Relaxed structures: P42/mnm MoO2(001) on Pnma TiSi(210)

2 cells of MoO2(001) on 1 of TiSi(210), with [100] along [001]; the film is strained by +1.6% and −0.9% in the plane and +0.0% along its normal. The learned potential PET-MAD placed the film on the substrate, for up to three pairs of terminations. DFT then relaxed up to 6 Å on each side of the interface, with the rest of the substrate held and the rest of the film rigid, and the same atoms of each slab alone.

The interface (18 Mo, 36 O, 20 Si and 20 Ti atoms), relaxed in r2SCAN+rVV10:
94
Lattice="4.9881 0 0 0 9.7399 0 0 0 38.4" pbc="T T F"
Si 0.737 1.668 7.686
Si 1.755 6.538 7.685
Ti 1.88 4.033 8.125
Ti 0.613 8.901 8.123
Si 4.323 3.433 8.399
Si 3.159 8.303 8.397
Ti 3.141 1.139 8.542
Ti 4.34 6.01 8.544
Si 0.66 4.338 10.269
Si 1.832 9.208 10.267
Ti 0.654 1.777 10.354
Ti 1.839 6.647 10.354
Ti 3.108 3.752 10.865
Ti 4.372 8.623 10.866
Si 3.243 1.203 11.045
Si 4.238 6.073 11.045
Si 1.772 2.121 12.66
Si 0.722 6.991 12.66
Ti 0.639 4.425 12.806
Ti 1.855 9.295 12.806
Ti 4.349 1.549 13.298
Ti 3.133 6.419 13.298
Si 4.277 8.73 13.412
Si 3.224 3.853 13.467
Si 1.771 4.79 15.101
Si 0.704 9.658 15.107
Ti 1.877 2.232 15.231
Ti 0.603 7.089 15.193
Ti 3.116 9.086 15.634
Si 4.311 1.667 15.836
Ti 4.353 4.252 15.817
Si 3.178 6.539 15.885
Si 1.669 7.55 17.443
Si 0.709 2.646 17.607
Ti 1.766 4.989 17.681
Ti 0.675 0.089 17.875
Ti 3.168 2.053 18.048
Si 3.207 9.316 18.103
Ti 4.181 6.983 18.27
Si 4.124 4.349 18.453
O 0.305 4.879 19.623
Mo 1.906 8.195 19.807
Mo 1.966 3.345 19.855
O 0.501 9.619 19.868
O 3.3 1.86 19.974
O 3.417 6.833 20.01
O 0.792 2.33 21.223
O 2.984 4.363 21.227
Mo 4.393 0.882 21.324
O 0.859 7.102 21.306
O 2.962 9.2 21.292
Mo 4.407 5.81 21.405
O 3.275 1.941 22.59
O 0.55 4.671 22.587
O 3.3 6.823 22.636
O 0.536 9.535 22.579
Mo 1.9 3.303 22.734
Mo 1.909 8.185 22.719
Mo 4.403 0.864 23.848
Mo 4.418 5.732 23.889
O 0.78 2.247 23.961
O 3.039 4.353 23.961
O 0.794 7.112 23.97
O 3.042 9.237 23.969
O 3.282 1.886 25.268
Mo 1.917 3.299 25.269
O 0.55 4.716 25.27
O 3.282 6.756 25.268
Mo 1.917 8.169 25.269
O 0.55 9.586 25.27
O 0.83 2.256 26.67
O 3.004 4.34 26.669
O 0.83 7.126 26.67
O 3.004 9.21 26.669
Mo 4.412 0.864 26.845
Mo 4.412 5.734 26.845
O 3.318 1.937 28.078
Mo 1.919 3.297 28.07
O 0.514 4.658 28.078
O 3.318 6.807 28.078
Mo 1.919 8.168 28.07
O 0.514 9.528 28.078
Mo 4.415 0.863 29.402
O 0.824 2.209 29.361
O 3.012 4.389 29.362
Mo 4.415 5.733 29.402
O 0.824 7.079 29.361
O 3.012 9.259 29.362
Mo 1.917 3.299 30.509
Mo 1.917 8.168 30.509
O 3.242 2.013 30.754
O 0.593 4.593 30.752
O 3.242 6.883 30.754
O 0.593 9.463 30.752

The strained slab of P42/mnm MoO2(001) alone (18 Mo and 36 O atoms), relaxed in r2SCAN+rVV10:
54
Lattice="4.9881 0 0 0 9.7399 0 0 0 24" pbc="T T F"
O 3.306 1.956 6.602
O 0.664 4.55 6.602
O 3.306 6.825 6.602
O 0.665 9.42 6.602
Mo 1.985 3.253 6.786
Mo 1.985 8.123 6.786
O 0.889 2.176 7.94
O 3.081 4.331 7.94
O 0.889 7.046 7.94
O 3.081 9.201 7.94
Mo 4.479 0.818 7.955
Mo 4.479 5.688 7.955
O 3.379 1.887 9.249
O 0.591 4.619 9.249
O 3.379 6.757 9.249
O 0.591 9.489 9.249
Mo 1.985 3.253 9.327
Mo 1.985 8.123 9.327
Mo 4.479 0.818 10.508
Mo 4.479 5.688 10.508
O 0.872 2.198 10.615
O 3.098 4.309 10.615
O 0.872 7.067 10.615
O 3.098 9.179 10.615
O 3.351 1.839 11.956
Mo 1.986 3.252 11.957
O 0.619 4.669 11.957
O 3.351 6.709 11.956
Mo 1.986 8.122 11.957
O 0.619 9.539 11.957
O 0.899 2.209 13.357
O 3.073 4.293 13.356
O 0.899 7.079 13.357
O 3.073 9.163 13.356
Mo 4.481 0.817 13.532
Mo 4.481 5.687 13.532
O 3.387 1.89 14.765
Mo 1.988 3.251 14.758
O 0.583 4.611 14.765
O 3.387 6.76 14.765
Mo 1.988 8.12 14.758
O 0.583 9.481 14.765
O 0.893 2.162 16.048
O 3.081 4.342 16.049
O 0.893 7.032 16.048
O 3.081 9.212 16.049
Mo 4.484 0.816 16.089
Mo 4.484 5.686 16.089
Mo 1.986 3.252 17.196
Mo 1.986 8.121 17.196
O 3.311 1.966 17.441
O 0.662 4.546 17.439
O 3.311 6.835 17.441
O 0.662 9.416 17.439
